Relaxed crystal structures

In2SiTe6 (C2/c), relaxed in r2SCAN:
{"group": "C2/c", "cell": {"a": 14.454, "b": 13.824, "c": 8.289, "beta": 120.16}, "sites": [["In", "8f", 0.2024, 0.1116, 0.4636], ["Si", "4e", 0, 0.3604, 0.25], ["Te", "8f", 0.0831, 0.0546, 0.6357], ["Te", "8f", 0.1186, 0.4526, 0.5453], ["Te", "8f", 0.1332, 0.2642, 0.1974]]}

Al2SiTe (I-42d), relaxed in r2SCANh:
{"group": "I-42d", "cell": {"a": 5.946, "c": 11.897}, "sites": [["Al", "8d", 0.2043, 0.25, 0.125], ["Si", "4a", 0, 0, 0], ["Te", "4b", 0, 0, 0.5]]}

GeSiTe3 (P-31m), relaxed in r2SCAN:
{"group": "P-31m", "cell": {"a": 6.917, "c": 7.281}, "sites": [["Ge", "2c", "1/3", "2/3", 0], ["Si", "2e", 0, 0, 0.1588], ["Te", "6k", 0.3478, 0, 0.2583]]}

Y2SiTe (R-3m), relaxed in r2SCAN:
{"group": "R-3m", "cell": {"a": 4.233, "c": 21.34}, "sites": [["Y", "6c", 0, 0, 0.2607], ["Si", "3a", 0, 0, 0], ["Te", "3b", 0, 0, 0.5]]}

Y2SiTe (I41/amd), relaxed in r2SCAN:
{"group": "I4_1/amd", "origin": 1, "cell": {"a": 6.027, "c": 12.125}, "sites": [["Y", "8e", 0, 0, 0.236], ["Si", "4a", 0, 0, 0], ["Te", "4b", 0, 0, 0.5]]}

SiTe (Cmc21), relaxed in r2SCAN:
{"group": "Cmc2_1", "cell": {"a": 3.841, "b": 15.289, "c": 4.087}, "sites": [["Si", "4a", 0, 0.0398, 0], ["Te", "4a", 0, 0.3547, 0.4072]]}

SiTe (R3m), relaxed in r2SCAN:
{"group": "R3m", "cell": {"a": 4.082, "c": 10.532}, "sites": [["Si", "3a", 0, 0, 0], ["Te", "3a", 0, 0, 0.4677]]}

GeSiTe3 (P21/c), relaxed in r2SCAN:
{"group": "P2_1/c", "cell": {"a": 7.907, "b": 13.311, "c": 7.61, "beta": 115.79}, "sites": [["Ge", "4e", 0.7332, 0.4899, -0.0254], ["Si", "4e", 0.4582, 0.2737, 0.772], ["Te", "4e", 0.1743, 0.3338, 0.1354], ["Te", "4e", 0.3593, 0.4594, 0.722], ["Te", "4e", 0.6897, 0.2601, 0.6248]]}
